Relaxed structures from a DFT study of CH3NH adsorbed on Al-terminated Al3Ta(110)

They can include metastable forms and reference structures, such as a clean host or a free molecule. Learned potentials proposed many of the starting structures, and made any amorphous part.

A slab (Al66CH4NTa18), relaxed in rev-vdW-DF2 with the first 48 atoms held:
90
Lattice="10.8783 0 0 -2.7196 12.8247 0 0 0 25" pbc="T T F"
Al 1.36 2.138 6
Al 4.079 2.138 6
Al 6.799 2.138 6
Al 9.518 2.138 6
Al -1.36 6.412 6
Al 1.36 6.412 6
Al 4.079 6.412 6
Al 6.799 6.412 6
Al -1.36 10.687 6
Al 1.36 10.687 6
Al 4.079 10.687 6
Al 6.799 10.687 6
Al 0 0 7.36
Ta 2.72 0 7.36
Al 5.439 0 7.36
Ta 8.159 0 7.36
Ta 0 4.275 7.36
Al 2.72 4.275 7.36
Ta 5.439 4.275 7.36
Al 8.159 4.275 7.36
Al 0 8.55 7.36
Ta 2.72 8.55 7.36
Al 5.439 8.55 7.36
Ta 8.159 8.55 7.36
Al 1.36 2.138 8.72
Al 4.079 2.138 8.72
Al 6.799 2.138 8.72
Al 9.518 2.138 8.72
Al -1.36 6.412 8.72
Al 1.36 6.412 8.72
Al 4.079 6.412 8.72
Al 6.799 6.412 8.72
Al -1.36 10.687 8.72
Al 1.36 10.687 8.72
Al 4.079 10.687 8.72
Al 6.799 10.687 8.72
Ta 0 0 10.079
Al 2.72 0 10.079
Ta 5.439 0 10.079
Al 8.159 0 10.079
Al 0 4.275 10.079
Ta 2.72 4.275 10.079
Al 5.439 4.275 10.079
Ta 8.159 4.275 10.079
Ta 0 8.55 10.079
Al 2.72 8.55 10.079
Ta 5.439 8.55 10.079
Al 8.159 8.55 10.079
Al 1.362 2.14 11.41
Al 4.079 2.136 11.412
Al 6.798 2.137 11.41
Al 9.516 2.141 11.409
Al -1.353 6.413 11.435
Al 1.352 6.414 11.437
Al 4.074 6.414 11.418
Al 6.804 6.413 11.419
Al -1.362 10.689 11.41
Al 1.363 10.688 11.41
Al 4.081 10.688 11.413
Al 6.797 10.689 11.411
Ta 0.001 4.264 12.739
Ta 8.156 0 12.788
Ta 5.437 4.268 12.792
Ta 2.72 8.547 12.787
Ta 8.158 8.547 12.787
Ta 0.003 12.814 12.798
Al -0.001 8.554 12.913
Al 10.876 0.004 13.004
Al 2.709 4.29 13.021
Al 8.168 4.292 13.019
Al 5.439 8.546 13.002
Al 2.722 12.823 12.998
Al 1.349 2.149 14.046
Al 4.073 2.136 14.046
Al 6.806 2.14 14.046
Al 9.528 2.152 14.044
Al 4.083 10.683 14.047
Al 6.8 10.682 14.046
Al 4.088 6.426 14.062
Al 6.789 6.426 14.062
Al -1.369 10.682 14.05
Al 1.367 10.683 14.052
Al 1.363 6.425 14.151
Al 9.514 6.424 14.15
N -0.001 6.529 15.606
H -0.001 5.612 16.073
H -0.013 8.581 16.102
C -0.005 7.611 16.62
H -0.901 7.558 17.258
H 0.893 7.57 17.255

A slab (Al66CH4NTa18), relaxed in rev-vdW-DF2 with the first 48 atoms held:
90
Lattice="10.8783 0 0 -2.7196 12.8247 0 0 0 25" pbc="T T F"
Al 1.36 2.138 6
Al 4.079 2.138 6
Al 6.799 2.138 6
Al 9.518 2.138 6
Al -1.36 6.412 6
Al 1.36 6.412 6
Al 4.079 6.412 6
Al 6.799 6.412 6
Al -1.36 10.687 6
Al 1.36 10.687 6
Al 4.079 10.687 6
Al 6.799 10.687 6
Al 0 0 7.36
Ta 2.72 0 7.36
Al 5.439 0 7.36
Ta 8.159 0 7.36
Ta 0 4.275 7.36
Al 2.72 4.275 7.36
Ta 5.439 4.275 7.36
Al 8.159 4.275 7.36
Al 0 8.55 7.36
Ta 2.72 8.55 7.36
Al 5.439 8.55 7.36
Ta 8.159 8.55 7.36
Al 1.36 2.138 8.72
Al 4.079 2.138 8.72
Al 6.799 2.138 8.72
Al 9.518 2.138 8.72
Al -1.36 6.412 8.72
Al 1.36 6.412 8.72
Al 4.079 6.412 8.72
Al 6.799 6.412 8.72
Al -1.36 10.687 8.72
Al 1.36 10.687 8.72
Al 4.079 10.687 8.72
Al 6.799 10.687 8.72
Ta 0 0 10.079
Al 2.72 0 10.079
Ta 5.439 0 10.079
Al 8.159 0 10.079
Al 0 4.275 10.079
Ta 2.72 4.275 10.079
Al 5.439 4.275 10.079
Ta 8.159 4.275 10.079
Ta 0 8.55 10.079
Al 2.72 8.55 10.079
Ta 5.439 8.55 10.079
Al 8.159 8.55 10.079
Al 1.362 2.14 11.41
Al 4.079 2.136 11.412
Al 6.798 2.137 11.41
Al 9.516 2.141 11.41
Al -1.353 6.413 11.435
Al 1.352 6.414 11.437
Al 4.074 6.414 11.418
Al 6.804 6.413 11.419
Al -1.362 10.689 11.41
Al 1.363 10.688 11.41
Al 4.082 10.688 11.413
Al 6.797 10.689 11.411
Ta 0.001 4.264 12.739
Ta 8.156 0 12.788
Ta 5.437 4.268 12.792
Ta 2.72 8.548 12.787
Ta 8.159 8.548 12.787
Ta 0.003 12.814 12.798
Al -0.001 8.555 12.913
Al 10.876 0.004 13.004
Al 2.709 4.29 13.021
Al 8.168 4.292 13.019
Al 5.44 8.547 13.002
Al 2.722 12.823 12.998
Al 1.349 2.149 14.046
Al 4.073 2.136 14.046
Al 6.806 2.14 14.046
Al 9.528 2.152 14.044
Al 4.083 10.683 14.047
Al 6.799 10.682 14.046
Al 4.088 6.426 14.062
Al 6.789 6.426 14.062
Al -1.37 10.682 14.05
Al 1.367 10.683 14.052
Al 1.363 6.425 14.15
Al 9.514 6.424 14.151
N -0.001 6.529 15.605
H 0 5.612 16.071
H -0.007 8.581 16.103
C -0.003 7.611 16.62
H -0.899 7.56 17.257
H 0.895 7.566 17.255

A slab (Al66CH4NTa18), relaxed in rev-vdW-DF2 with the first 48 atoms held:
90
Lattice="10.8783 0 0 -2.7196 12.8247 0 0 0 25" pbc="T T F"
Al 1.36 2.138 6
Al 4.079 2.138 6
Al 6.799 2.138 6
Al 9.518 2.138 6
Al -1.36 6.412 6
Al 1.36 6.412 6
Al 4.079 6.412 6
Al 6.799 6.412 6
Al -1.36 10.687 6
Al 1.36 10.687 6
Al 4.079 10.687 6
Al 6.799 10.687 6
Al 0 0 7.36
Ta 2.72 0 7.36
Al 5.439 0 7.36
Ta 8.159 0 7.36
Ta 0 4.275 7.36
Al 2.72 4.275 7.36
Ta 5.439 4.275 7.36
Al 8.159 4.275 7.36
Al 0 8.55 7.36
Ta 2.72 8.55 7.36
Al 5.439 8.55 7.36
Ta 8.159 8.55 7.36
Al 1.36 2.138 8.72
Al 4.079 2.138 8.72
Al 6.799 2.138 8.72
Al 9.518 2.138 8.72
Al -1.36 6.412 8.72
Al 1.36 6.412 8.72
Al 4.079 6.412 8.72
Al 6.799 6.412 8.72
Al -1.36 10.687 8.72
Al 1.36 10.687 8.72
Al 4.079 10.687 8.72
Al 6.799 10.687 8.72
Ta 0 0 10.079
Al 2.72 0 10.079
Ta 5.439 0 10.079
Al 8.159 0 10.079
Al 0 4.275 10.079
Ta 2.72 4.275 10.079
Al 5.439 4.275 10.079
Ta 8.159 4.275 10.079
Ta 0 8.55 10.079
Al 2.72 8.55 10.079
Ta 5.439 8.55 10.079
Al 8.159 8.55 10.079
Al 1.352 2.136 11.435
Al 4.074 2.136 11.42
Al 6.804 2.136 11.419
Al 9.526 2.135 11.437
Al 1.362 6.409 11.41
Al 4.08 6.413 11.41
Al 6.799 6.414 11.412
Al 9.516 6.41 11.411
Al -1.357 10.685 11.412
Al 1.362 10.685 11.41
Al 4.077 10.686 11.412
Al 6.795 10.686 11.411
Ta -0.002 4.286 12.742
Ta 2.722 0.002 12.782
Ta 8.155 0.001 12.782
Ta 5.441 4.282 12.793
Ta 2.722 8.55 12.787
Ta 8.155 8.562 12.798
Al 8.159 12.817 12.904
Al 5.438 0.003 13.001
Al 2.708 4.258 13.025
Al 8.169 4.26 13.026
Al 0.001 8.55 13.003
Al 5.436 8.553 13
Al -1.349 6.406 14.045
Al 1.349 6.402 14.043
Al 4.072 6.41 14.046
Al 6.805 6.414 14.047
Al 1.359 10.693 14.045
Al 4.075 10.692 14.046
Al 4.088 2.121 14.063
Al 6.792 2.122 14.063
Al -1.353 10.697 14.056
Al 6.793 10.695 14.056
Al 1.361 2.119 14.151
Al 9.518 2.117 14.151
N 0.001 1.893 15.591
H 0.003 0.938 15.974
H -0.009 3.887 16.288
C -0.001 2.87 16.709
H 9.985 2.747 17.342
H 0.897 2.761 17.337
